Relaxed structures: amorphous Ta40Zr40Ti20 oxide

A learned potential made each cell by melting and quenching, and DFT then relaxed it at 0 K.

A cell of the glass, with its volume free (O66Ta12Ti6Zr12), relaxed in r2SCAN+rVV10:
96
Lattice="10.5924 0 0 0 10.5924 0 0 0 10.5924" pbc="T T T"
O 7.436 3.54 0.134
Ta 4.419 6.314 0.244
O 4.607 4.375 0.444
Ta 6.402 9.262 0.433
Ta 0.28 8.923 0.592
Ta 8.038 1.756 0.857
Zr 0.823 5.568 1.03
O 5.502 7.62 0.989
O 3.573 2.19 1.192
O 2.892 6.353 1.337
O 4.83 10.198 1.434
Zr 2.911 0.258 1.459
Ti 8.161 4.743 1.63
O 9.234 6.25 1.575
O 9.399 0.886 1.964
O 6.52 1.811 1.974
O 1.602 9.209 1.991
O 9.601 8.773 2.079
O 8.956 3.193 2.162
O 0.936 3.868 2.224
O 7.15 9.801 2.187
Zr 5.074 3.256 2.251
O 6.497 4.742 2.3
O 1.493 1.162 2.666
O 0.726 6.837 2.742
Ti 0.128 2.414 2.8
Ta 9.522 7.146 3.416
O 4.38 7.393 3.404
Zr 2.426 7.925 3.382
O 3.36 10.13 3.391
Ti 8.86 10.19 3.369
Zr 5.536 10.503 3.421
O 4.692 1.797 3.72
O 8.572 5.574 3.795
O 4.249 4.265 3.912
O 8.364 8.501 4.249
O 10.344 10.458 4.257
Ti 1.736 0.105 4.413
O 7.459 0.556 4.519
O 2.395 6.134 4.472
O 0.363 2.441 4.595
Ta 4.502 6.058 4.651
O 5.655 9.224 4.932
O 6.318 6.265 5.038
O 1.92 8.959 5.031
O 8.402 3.129 5.19
O 10.476 7.198 5.168
Zr 3.98 2.675 5.442
O 2.543 1.203 5.521
O 6.086 3.507 5.698
Zr 7.77 5.052 5.654
O 10.148 4.746 5.793
Ti 1.361 5.332 5.769
Ta 7.115 1.836 6.041
Zr 7.189 8.771 6.039
Ti 10.091 2.885 6.088
O 2.493 3.991 6.064
O 5.201 1.24 6.28
O 4.043 6.75 6.337
O 8.345 6.929 6.54
O 8.933 1.554 6.808
Ta 10.286 7.665 7.081
O 9.231 9.268 7.073
O 1.393 6.486 7.208
O 7.052 10.509 7.305
Zr 3.029 7.83 7.62
O 6.314 7.831 7.645
O 3.486 9.806 7.715
O 0.38 0.771 7.779
O 0.192 3.472 7.783
O 7.443 4.868 7.814
O 1.168 8.845 7.882
O 6.863 2.323 7.987
Zr 5.261 0.659 8.328
Zr 8.934 0.274 8.43
O 3.299 1.532 8.357
O 4.508 4.087 8.429
Ta 1.899 0.112 8.555
Ta 7.546 6.799 8.584
O 9.521 6.851 8.612
Ta 6.223 3.829 9.099
O 3.664 7.017 9.309
Ta 0.22 3.199 9.573
O 5.299 9.709 9.571
O 9.342 1.964 9.836
O 5.337 2.117 9.832
O 6.306 5.795 9.769
O 10.003 9.864 9.848
Zr 3.357 2.982 9.885
O 1.523 1.792 10.018
O 7.605 8.135 10.019
O 1.815 4.366 10.1
O 7.519 0.304 10.271
O 2.021 9.912 10.334
O 0.681 7.308 10.507
O 9.914 4.521 10.57

A cell of the glass, with its volume free (O66Ta12Ti6Zr12), relaxed in r2SCAN+rVV10:
96
Lattice="10.7041 0 0 0 10.7041 0 0 0 10.7041" pbc="T T T"
O 0.971 2.866 0.037
O 8.494 8.767 0.049
O 4.686 8.15 0.226
Ta 2.758 2.311 0.653
O 0.985 9.855 0.672
O 9.501 1.005 0.908
Ta 9.904 2.904 0.851
O 8.021 6.236 0.917
O 4.398 5.567 1.038
O 2.227 6.857 0.984
Zr 6.356 1.592 1.095
O 4.597 2.75 1.485
O 4.956 10.696 1.638
O 7.989 2.982 1.695
O 2.385 4.012 1.737
O 10.45 7.297 1.75
Ta 8.578 7.841 1.704
O 10.143 4.6 1.804
Ti 5.058 8.876 1.86
O 2.523 1.246 2.141
Zr 1.173 5.722 2.25
O 6.844 8.615 2.254
Zr 7.968 4.898 2.445
Zr 0.952 8.94 2.366
Ta 4.271 4.434 2.527
O 7.418 0.57 2.6
O 3.169 8.979 2.579
Ti 9.258 0.612 2.686
O 9.637 9.535 2.684
O 10.42 2.212 2.895
O 6.068 4.653 2.99
O 4.923 7.323 3.345
O 8.156 6.826 3.444
Zr 3.567 0.165 3.489
O 2.955 5.643 3.459
O 1.377 7.353 3.679
O 5.197 1.52 3.893
O 1.307 10.414 3.851
O 5.36 9.696 4.01
Ti 3.204 7.556 4.086
O 8.753 4.238 4.244
Ti 6.525 0.33 4.311
O 0.895 4.36 4.424
O 3.882 3.736 4.494
Zr 6.624 7.818 4.456
O 8.89 1.26 4.648
Ta 10.202 2.982 4.655
O 7.769 9.451 4.939
O 3.038 9.173 5.173
O 3.234 1.023 5.364
O 6.601 3.086 5.37
Ta 2.489 4.814 5.471
O 0.673 1.807 5.645
Ta 1.469 0.084 5.737
O 3.372 6.48 5.702
O 6.926 6.066 5.761
Zr 4.74 2.42 5.871
Ti 7.636 4.314 5.975
O 6.376 0.585 6.165
O 10.511 9.99 6.241
O 5.416 7.982 6.267
Zr 8.702 10.675 6.279
O 9.377 3.528 6.406
O 2.889 3.332 6.743
O 1.575 7.85 6.862
O 5.101 4.542 7.063
O 1.345 5.246 7.064
Zr 3.529 8.687 7.123
Ta 5.709 6.39 7.409
O 2.214 10.362 7.489
O 8.322 1.348 7.865
O 5.306 1.98 7.944
O 7.417 4.034 7.903
O 7.76 9.611 7.868
O 0.225 2.677 8.248
Ti 9.077 2.956 8.213
O 4.058 7.067 8.234
O 4.843 9.882 8.214
Ta 6.302 0.263 8.27
Ta 0.978 7.014 8.347
O 9.885 6.46 8.435
O 7.115 6.992 8.414
Zr 1.835 3.758 8.469
O 10.671 8.812 8.834
Zr 8.708 8.096 8.942
Ta 5.466 3.717 8.956
O 5.258 5.546 9.445
O 2.039 5.659 9.42
O 2.392 8.232 9.399
Zr 1.53 10.027 9.535
O 3.613 3.369 9.626
O 9.128 3.48 9.987
O 6.555 0.482 10.107
O 2.665 0.93 10.07
O 6.413 3.045 10.348
Ta 3.67 6.678 10.322

A cell of the glass, with its volume free (O66Ta12Ti6Zr12), relaxed in r2SCAN+rVV10:
96
Lattice="10.5952 0 0 0 10.5952 0 0 0 10.5952" pbc="T T T"
O 5.207 4.701 0.17
O 2.738 7.475 0.222
O 6.77 9.886 0.275
O 2.567 4.59 0.414
O 8.83 6.29 0.457
O 3.672 10.324 0.501
Ta 6.989 5.505 0.695
Ta 3.804 6.041 0.84
Zr 5.15 8.987 0.849
O 1.499 1.079 0.995
Ti 1.523 3.05 1.022
O 5.581 6.937 1.164
Ta 10.172 7.596 1.382
O 7.644 3.707 1.521
O 0.418 9.33 1.601
Ta 10.209 0.629 1.697
O 10.165 2.543 1.665
Zr 2.528 10.289 2.327
O 0.592 6.503 2.415
O 3.794 8.738 2.521
O 8.517 0.379 2.575
O 3.349 6.022 2.586
O 8.721 7.955 2.557
O 1.869 3.659 2.747
O 7.424 5.736 2.676
O 3.636 1.131 2.931
O 5.955 9.763 2.887
O 5.181 4.014 2.995
O 0.661 0.606 3.406
Ta 7.039 3.856 3.441
O 6.305 1.945 3.765
Zr 1.933 5.455 3.816
Ta 7.154 0.251 3.877
Ti 7.672 7.209 3.893
Zr 4.03 2.722 4.078
O 5.756 7.141 4.052
O 8.605 3.108 4.275
Zr 4.702 8.884 4.457
O 2.604 9.779 4.578
O 7.408 8.955 4.731
O 3.232 7.279 4.865
O 3.392 4.66 4.965
O 2.3 2.072 5.121
O 6.666 4.859 5.092
Ta 1.276 0.608 5.226
O 0.815 6.439 5.307
O 8.76 6.875 5.341
O 10.557 9.292 5.278
O 8.387 0.478 5.418
O 5.435 0.029 5.514
Zr 4.926 5.934 5.509
Zr 1.698 8.232 5.835
O 4.697 2.547 5.94
Zr 8.944 2.366 6.091
O 10.267 4.137 6.235
Zr 8.814 9.078 6.257
O 5.111 7.913 6.441
O 0.141 1.503 6.537
Ti 9.997 5.954 6.503
O 7.069 2.461 6.811
O 1.71 10.143 6.869
Ta 5.392 1.229 7.074
O 5.669 5.647 7.458
O 10.116 7.702 7.503
O 2.449 7.786 7.636
O 8.633 5.632 7.802
O 7.614 8.203 7.835
Zr 7.044 4.194 7.921
O 9.286 10.327 7.949
O 6.67 0.086 8.02
O 2.694 3.549 7.974
Zr 0.644 3.426 8.055
O 0.877 5.507 8.108
Ti 5.827 7.553 8.131
Ti 0.533 0.006 8.243
O 3.966 0.714 8.261
O 9.17 2.96 8.253
O 5.38 3.031 8.549
O 1.281 1.533 8.829
O 3.533 5.781 9.146
Ta 1.908 6.842 9.083
Ta 8.859 7.202 9.14
Ta 3.856 3.79 9.373
O 4.971 8.398 9.406
O 1.575 9.748 9.431
Ta 7.866 10.542 9.502
O 6.968 6.663 9.592
Ti 2.814 0.582 9.7
O 7.604 4.306 9.824
O 7.417 1.685 9.99
O 0.34 3.59 10.143
O 0.211 7.152 10.064
O 8.911 8.81 10.112
O 9.603 0.718 10.458
O 3.186 2.367 10.464
Zr 8.929 2.893 10.499

A cell of the glass, with its volume free (O66Ta12Ti6Zr12), relaxed in r2SCAN+rVV10:
96
Lattice="10.6127 0 0 0 10.6127 0 0 0 10.6127" pbc="T T T"
Zr 0.726 0.625 0.021
Ta 4.501 0.8 0.09
Zr 0.932 7.22 0.107
O 0.158 5.227 0.423
O 7.775 5.407 0.395
O 9.612 7.787 0.406
O 2.655 0.851 0.479
Zr 6.294 3.74 0.621
O 8.258 2.576 0.7
O 7.283 8.45 0.818
O 4.833 9.893 1.137
O 2.414 3.416 1.31
Ta 8.689 9.525 1.441
O 5.073 2.108 1.505
O 4.739 4.732 1.64
O 4.64 7.242 1.652
O 0.091 10.331 1.837
O 1.6 7.963 1.888
O 7.86 0.257 2.417
O 7.17 3.88 2.601
Zr 8.294 2.242 2.838
O 10.282 2.47 2.838
Zr 4.395 8.926 2.773
Zr 3.77 3.07 2.866
Ti 4.505 5.857 3.095
O 9.432 8.642 3.11
Ta 0.942 9.264 3.161
O 2.751 10.038 3.198
O 2.877 5.006 3.45
O 8.38 5.985 3.925
O 3.414 7.381 3.91
O 0.451 5.173 3.953
O 5.922 6.603 4.023
O 4.29 1.362 4.057
O 2.026 2.466 4.1
O 5.027 4.187 4.133
O 5.747 9.221 4.233
Ta 0.26 3.381 4.425
Ti 1.976 6.318 4.414
O 0.678 7.762 4.435
O 6.959 2.181 4.567
Ta 9.302 7.33 4.632
O 8.932 3.469 4.728
Zr 6.959 4.5 4.658
O 0.977 10.457 4.737
Ta 2.622 0.765 5.004
Zr 5.876 0.525 5.267
Ta 5.998 7.701 5.645
O 7.961 8.264 5.607
O 7.957 0.308 5.667
O 10.338 1.863 5.925
O 3.925 10.269 5.867
O 2.124 6.247 6.22
O 9.794 6.377 6.244
O 0.826 4.035 6.299
O 6.674 6.051 6.343
Ta 8.477 2.087 6.378
O 7.339 3.672 6.614
O 4.417 7.577 6.595
O 2.585 1.786 6.683
O 5.493 1.578 6.897
O 10.02 9.329 6.888
O 6.102 9.379 6.927
Ti 8.239 9.573 7.19
Ta 0.607 5.822 7.264
O 2.243 9.183 7.287
O 4.737 4.13 7.406
Ta 4.108 9.212 7.699
Zr 0.769 2.554 7.822
Ta 4.143 2.473 7.917
O 8.146 0.72 7.958
O 9.345 2.819 8.086
Zr 6.547 4.939 8.115
Ti 0.72 9.294 8.167
O 0.686 0.58 8.549
O 0.693 7.269 8.545
O 0.471 4.569 8.693
O 8.628 5.727 8.709
O 8.29 8.536 8.677
O 4.094 0.233 8.784
O 2.476 3.105 8.911
O 6.254 6.962 9.195
O 3.891 8.168 9.246
O 7.285 3.343 9.318
Ti 7.924 1.354 9.727
O 4.886 2.467 9.663
O 5.301 4.881 9.815
Zr 9.278 4.152 9.951
Ta 7.973 7.147 10.017
O 1.038 9.24 10.06
O 6.503 0.557 10.195
O 0.269 2.63 10.236
O 2.553 5.866 10.334
Zr 4.472 6.587 10.372
O 9.161 0.101 10.542
Ti 1.698 4.091 10.494

A cell of the glass, with its volume free (O66Ta12Ti6Zr12), relaxed in r2SCAN+rVV10:
96
Lattice="10.6316 0 0 0 10.6316 0 0 0 10.6316" pbc="T T T"
Zr 0.815 2.051 0.035
Zr 2.656 5.058 0.204
O 4.71 5.197 0.172
O 2.808 3.01 0.365
O 1.052 6.69 0.382
O 10.577 9.6 0.561
Ta 5.343 7.179 0.697
Zr 1.984 9.188 0.697
O 7.324 2.913 0.908
O 5.133 1.213 0.975
O 6.848 5.997 0.957
O 7.629 0.264 1.055
Zr 8.857 9.122 1.164
O 6.252 8.767 1.318
O 1.822 0.646 1.353
O 10.023 2.162 1.479
O 9.958 5.408 1.676
O 3.784 9.742 1.891
Ta 8.31 1.75 2.125
Ti 5.71 10.618 2.065
O 2.133 5.271 2.292
Ti 0.633 6.571 2.289
O 1.88 8.112 2.387
O 4.432 6.922 2.477
O 9.73 7.809 2.541
O 9.188 10.516 2.836
O 7.623 3.32 3.214
Zr 2.526 0.782 3.253
O 6.846 0.932 3.335
Ti 3.775 8.501 3.289
O 4.439 1.211 3.406
O 4.781 4.205 3.402
Zr 3.368 5.425 3.866
O 5.41 9.343 3.915
O 0.624 0.669 4.13
Zr 5.767 2.635 4.052
O 8.418 5.847 4.214
O 0.606 6.546 4.329
O 2.684 9.697 4.348
O 2.218 2.561 4.396
Ti 9.443 7.326 4.43
O 8.198 8.762 4.423
O 9.195 1.929 4.554
O 10.584 3.999 4.562
O 3.24 7.32 4.722
Ta 9.447 10.456 4.703
Ta 8.568 4.061 4.809
O 0.036 9.011 5.044
Ta 0.453 2.231 5.272
Ti 1.802 8.381 5.437
Ta 6.521 9.107 5.416
O 6.9 3.547 5.61
O 2.57 4.775 5.652
O 6.126 7.306 5.698
O 4.716 2.457 5.854
O 7.964 10.487 6.042
Zr 0.423 5.328 6.326
O 9.622 7.022 6.312
Ta 2.97 3.002 6.433
O 10.263 0.819 6.51
O 2.106 1.286 6.521
O 9.155 4.476 6.555
O 5 5.149 6.682
O 1.607 6.989 6.842
O 0.956 3.374 6.876
O 2.259 9.284 6.924
O 5.659 9.813 6.924
Zr 5.882 3.392 7.497
Ta 5.826 6.586 7.522
O 7.498 7.752 7.644
O 4.283 7.722 7.701
O 7.445 2.167 7.791
Zr 1.152 0.058 7.96
Zr 8.623 0.693 7.987
O 9.998 9.361 7.984
O 3.762 2.968 8.135
Ta 9.295 7.663 8.161
Ta 2.583 7.51 8.444
O 10.46 6.099 8.475
O 6.596 5.123 8.584
Ti 5.869 9.421 8.739
O 2.605 5.709 8.911
O 7.503 10.079 9.111
O 10.27 1.228 9.151
O 1.641 8.954 9.29
O 2.183 1.017 9.383
O 4.614 10.448 9.4
O 5.897 7.597 9.477
O 5.687 2.973 9.581
Zr 4.088 1.752 9.98
O 8.55 4.52 9.979
O 9.073 7.436 10.141
O 0.7 4.115 10.259
Ta 10.036 5.565 10.406
Ta 6.713 4.366 10.531
O 3.494 7.654 10.544
